Relaxed point defects in BaTiO3 (P63/mmc)

Each is one defect in a periodic cell, named by the atoms that it adds and removes. Nearby atoms may have rearranged, and its site needn't be the most stable one. Unless it was free, the lattice is the bulk crystal's, which may come from another functional.

Ti in place of one O atom (Ba18O53Ti19, charge +4), loosely relaxed in r2SCAN:
90
Lattice="8.5901 4.9595 0 0 9.919 0 0 0 13.955" pbc="T T T"
Ba 2.874 8.244 0.649
O 7.153 5.84 1.134
O 1.473 5.86 1.124
O 4.297 5.85 1.106
O 5.712 8.339 1.139
O 0.031 8.35 1.127
O 1.446 10.73 1.147
O 7.216 10.804 1.133
O 2.934 3.335 1.167
Ba 5.759 3.352 1.22
O 4.359 10.823 1.178
Ba 0.007 3.362 1.286
Ti 2.805 1.653 1.948
Ti 5.753 6.62 2.06
Ti 8.587 11.608 2.058
Ti 2.918 8.519 3.376
O 1.935 2.461 3.495
Ba 2.843 5.028 3.484
Ba 8.427 5.033 3.498
O 5.644 5.219 3.496
O 0.128 5.28 3.493
O 6.952 7.413 3.505
O 4.342 7.482 3.532
Ba 5.953 9.937 3.494
O 3.218 10.314 3.519
O 7.366 12.398 3.506
O 1.403 7.584 3.558
Ti 5.773 6.641 4.915
Ti 8.553 11.639 4.905
Ti 2.789 1.666 5.042
Ba 0 3.38 5.695
O 1.422 0.841 5.845
O 2.928 3.349 5.824
Ba 5.75 3.377 5.768
O 4.361 10.846 5.822
O 1.47 5.845 5.873
O 4.29 5.844 5.882
O 7.156 5.84 5.86
O 0.014 8.348 5.878
O 5.72 8.34 5.858
O 7.201 10.803 5.857
Ba 2.87 8.249 6.151
Ti 2.856 5.02 7.006
Ti 5.72 9.962 7.032
Ti 8.558 4.968 7.086
O 0.001 1.675 8.092
O 1.451 4.15 8.077
O 4.292 4.16 8.097
O 7.16 4.184 8.094
O 7.165 9.141 8.083
O 1.392 9.16 8.141
O 4.331 9.173 8.125
O 5.751 11.599 8.102
O 2.871 6.598 8.156
Ba 2.86 1.71 8.411
Ba 5.742 6.655 8.372
Ba 8.571 11.599 8.377
Ti 0.003 3.361 9.122
Ti 5.689 3.356 9.139
Ti 2.864 8.303 9.213
Ba 2.86 4.977 10.45
O 1.284 2.596 10.48
O 4.443 2.59 10.47
O 0.013 4.807 10.46
O 5.723 4.81 10.457
Ba 8.565 5 10.463
O 1.563 7.556 10.454
O 4.167 7.564 10.457
O 7.319 7.56 10.476
O 2.866 9.803 10.458
Ba 5.758 9.955 10.459
O 7.006 12.526 10.481
Ti 2.858 8.298 11.711
Ti 0.012 3.301 11.797
Ti 5.727 13.213 11.79
Ba 2.874 1.702 12.527
Ba 5.745 6.623 12.542
Ba 8.581 11.561 12.546
O 2.869 6.533 12.727
O 1.353 9.172 12.749
O 4.294 4.149 12.844
O 4.373 9.191 12.766
O 5.76 11.608 12.845
O 1.451 4.135 12.872
O 7.154 4.184 12.853
O 8.587 6.636 12.863
O 7.168 9.137 12.864
Ti 8.554 4.944 13.856
Ti 2.879 4.978 13.873
Ti 5.743 9.916 13.894

Ti in place of one O atom (Ba18O53Ti19, charge +6), loosely relaxed in r2SCAN:
90
Lattice="8.5901 4.9595 0 0 9.919 0 0 0 13.955" pbc="T T T"
Ba 2.97 8.108 0.859
O 2.81 3.289 1.061
O 1.459 5.818 1.106
O 4.282 5.795 1.113
O 7.172 5.806 1.143
O 5.714 8.294 1.099
O 4.333 10.773 1.097
O 7.189 10.757 1.113
O 8.549 13.281 1.11
Ba 5.716 3.312 1.257
Ba 8.58 8.322 1.324
Ti 5.765 6.619 2.002
Ti 2.981 1.82 2.089
O 1.877 10.178 2.052
Ti 8.54 11.587 2.068
O 1.754 2.445 3.487
Ba 8.147 4.978 3.489
Ba 2.81 5.078 3.489
O 0.108 5.264 3.489
O 5.457 5.357 3.489
O 6.797 7.415 3.489
O 1.316 7.581 3.489
O 3.902 8.248 3.489
Ti 2.329 9.045 3.487
Ba 5.911 9.951 3.49
O 4.22 12.054 3.487
O 7.347 12.352 3.489
Ti 2.987 1.818 4.889
O 1.88 10.178 4.922
Ti 8.542 11.589 4.911
Ti 5.767 6.62 4.976
Ba 5.719 3.313 5.721
Ba 8.584 8.322 5.653
O 7.174 5.807 5.833
O 2.81 3.289 5.913
O 1.46 5.819 5.869
O 4.281 5.795 5.865
O 5.715 8.294 5.879
O 4.333 10.774 5.879
O 7.19 10.756 5.865
O 8.55 13.281 5.866
Ba 2.972 8.109 6.12
Ti 5.719 9.919 7.033
Ti 2.829 4.973 7.072
Ti 8.484 14.753 7.113
O 0.09 1.631 7.956
O 1.448 4.141 8.104
O 4.286 4.122 8.085
O 7.165 4.157 8.126
O 1.419 9.134 8.068
O 7.157 9.08 8.099
O 5.747 11.562 8.103
O 2.86 6.553 8.195
O 4.326 9.114 8.156
Ba 5.728 6.607 8.405
Ba 8.566 11.524 8.392
Ba 2.864 11.569 8.395
Ti 0.004 3.279 9.122
Ti 5.663 3.269 9.154
Ti 2.859 8.277 9.182
O 1.268 2.537 10.463
O 5.695 4.754 10.465
Ba 2.84 4.939 10.465
Ba 8.581 4.959 10.466
O 4.125 7.541 10.466
O 7.338 7.467 10.469
O 1.562 7.565 10.467
O 2.844 9.743 10.466
O 8.587 9.695 10.465
Ba 5.757 9.898 10.467
O 4.418 12.457 10.465
O 6.975 12.49 10.466
Ti 8.584 8.236 11.811
Ti 2.854 8.276 11.751
Ti 5.662 13.187 11.78
Ba 5.725 6.605 12.528
Ba 8.564 11.522 12.54
Ba 2.861 11.569 12.534
O 2.86 6.554 12.737
O 1.451 4.141 12.826
O 4.287 4.122 12.846
O 7.164 4.156 12.805
O 4.326 9.114 12.777
O 7.159 9.079 12.834
O 5.746 11.562 12.828
O 1.417 9.133 12.863
O 0.091 1.631 12.975
Ti 8.481 14.752 13.82
Ti 2.824 4.971 13.858
Ti 5.71 9.919 13.903

Ti in place of one O atom (Ba18O53Ti19, charge +5, atomic moments summing to 0.9 μB), loosely relaxed in r2SCAN:
90
Lattice="8.5901 4.9595 0 0 9.919 0 0 0 13.955" pbc="T T T"
Ba 2.864 8.182 0.726
O 4.294 5.843 1.104
O 7.16 5.833 1.133
O 1.475 5.855 1.12
O 0.035 8.345 1.124
O 5.704 8.338 1.134
O 7.209 10.795 1.133
O 2.93 3.341 1.153
Ba 5.764 3.344 1.229
O 1.449 10.718 1.172
O 4.355 10.82 1.169
Ba 0.007 3.356 1.294
Ti 2.809 1.657 1.947
Ti 5.759 6.608 2.062
Ti 8.582 11.598 2.058
Ti 2.922 8.573 3.434
O 1.943 2.473 3.493
Ba 2.841 5.037 3.478
Ba 8.425 5.039 3.494
O 5.635 5.23 3.491
O 0.135 5.291 3.493
O 6.943 7.415 3.495
O 4.331 7.502 3.508
O 1.411 7.61 3.539
Ba 5.962 9.944 3.488
O 3.265 10.371 3.527
O 7.374 12.398 3.501
Ti 5.764 6.655 4.911
Ti 8.552 11.648 4.9
Ti 2.79 1.685 5.044
Ba 5.751 3.385 5.748
Ba 8.585 8.346 5.678
O 1.426 0.843 5.829
O 2.926 3.369 5.828
O 5.709 8.352 5.85
O 4.354 10.853 5.841
O 7.154 5.849 5.853
O 1.476 5.85 5.873
O 4.282 5.853 5.878
O 0.019 8.355 5.871
O 7.197 10.811 5.852
Ba 2.859 8.232 6.171
Ti 2.849 5.01 6.996
Ti 5.726 9.975 7.022
Ti 8.542 4.978 7.077
O 0.006 1.673 8.087
O 1.452 4.155 8.078
O 4.292 4.165 8.097
O 7.165 4.188 8.091
O 7.162 9.14 8.082
O 1.4 9.158 8.146
O 4.327 9.172 8.135
O 5.752 11.597 8.105
O 2.871 6.605 8.174
Ba 2.86 1.709 8.412
Ba 5.74 6.656 8.372
Ba 8.567 11.6 8.376
Ti 0.001 3.366 9.118
Ti 5.683 3.36 9.136
Ti 2.864 8.307 9.158
O 1.279 2.592 10.481
O 4.447 2.586 10.47
O 0.013 4.8 10.461
O 5.723 4.803 10.457
Ba 2.861 4.971 10.453
Ba 8.566 4.995 10.464
O 1.586 7.569 10.454
O 4.146 7.577 10.453
O 7.32 7.557 10.478
O 2.865 9.773 10.462
Ba 5.759 9.953 10.462
O 7.006 12.526 10.485
Ti 2.858 8.284 11.708
Ti 0.007 3.287 11.79
Ti 5.731 13.199 11.784
Ba 2.876 1.681 12.53
Ba 5.738 6.615 12.546
Ba 8.585 11.554 12.551
O 2.873 6.568 12.726
O 4.288 4.152 12.839
O 1.392 9.144 12.774
O 4.338 9.158 12.784
O 5.749 11.593 12.842
O 0.013 1.665 12.866
O 1.459 4.143 12.866
O 7.168 4.178 12.854
O 7.155 9.13 12.86
Ti 2.881 4.948 13.872
Ti 5.739 9.898 13.9
Ti 8.555 14.851 13.862

Ti in place of one Ba atom (Ba17O54Ti19, charge +2), loosely relaxed in r2SCAN:
90
Lattice="8.5901 4.9595 0 0 9.919 0 0 0 13.955" pbc="T T T"
Ti 0.04 0.094 0.014
Ti 5.846 9.872 0.021
O 1.484 10.682 1.032
O 7.153 10.787 1.049
O 2.934 3.339 1.066
O 1.483 5.77 1.091
O 4.363 5.823 1.088
O 0.032 8.255 1.129
O 4.316 10.744 1.145
O 7.294 5.855 1.159
O 5.935 8.332 1.174
Ba 2.888 8.252 1.318
Ba 5.744 13.225 1.316
Ti 0.018 6.64 2.056
Ti 5.701 6.571 2.091
Ti 2.895 11.55 2.054
Ti 8.406 8.211 2.391
O 1.262 2.52 3.134
O 8.518 9.779 3.235
O 5.831 5.202 3.443
O 4.565 7.399 3.439
O 2.739 10.185 3.444
O 7.332 12.17 3.447
O 3.981 2.453 3.46
Ba 2.87 4.956 3.478
O 1.262 7.181 3.46
O 7.203 7.463 3.46
Ba 0.007 9.853 3.509
Ba 5.65 9.969 3.525
Ti 5.688 6.604 4.907
Ti 2.897 11.539 4.905
Ti 8.571 11.616 4.896
Ba 5.711 3.316 5.678
Ba 2.848 8.267 5.678
O 1.382 0.845 5.782
O 2.81 3.31 5.786
O 1.417 5.739 5.797
O 4.293 5.792 5.784
O 7.161 5.782 5.824
O 5.725 8.268 5.816
Ba 8.586 8.261 5.815
O 7.148 10.702 5.79
O 4.261 10.756 5.814
O 8.579 13.189 5.808
Ti 2.822 4.962 7.035
Ti 8.572 5.012 7.054
Ti 5.753 9.906 7.065
O 4.277 4.14 8.037
O 2.86 6.585 8.04
O 1.424 9.112 8.049
O 1.455 4.148 8.096
O 7.184 4.15 8.061
O 8.589 6.589 8.096
O 4.321 9.104 8.06
O 7.137 9.108 8.089
O 5.737 11.547 8.05
Ba 2.872 11.574 8.339
Ba 8.582 11.604 8.347
Ba 5.707 6.623 8.35
Ti 0.009 3.33 9.242
Ti 5.71 3.325 9.176
Ti 2.846 8.291 9.18
O 4.445 2.577 10.42
O 5.733 4.797 10.42
O 1.589 7.526 10.421
O 4.149 7.535 10.444
O 2.874 9.752 10.428
O 7.003 12.497 10.445
O 1.281 2.576 10.461
O 0.006 4.793 10.46
Ba 2.885 4.978 10.473
O 7.32 7.535 10.472
Ba 0.006 9.902 10.484
Ba 5.714 9.934 10.481
Ti 0.001 3.29 11.909
Ti 2.89 8.246 11.869
Ti 5.742 13.229 11.868
Ba 0.016 6.637 12.57
Ba 5.731 6.593 12.588
Ba 2.894 11.553 12.565
O 0.012 1.619 12.779
O 1.47 4.149 12.778
O 4.294 4.147 12.796
O 7.154 4.144 12.848
O 2.871 6.61 12.807
O 1.429 9.082 12.798
O 7.141 9.12 12.773
O 5.722 11.573 12.809
O 4.319 9.065 12.862
Ti 2.782 4.884 13.949
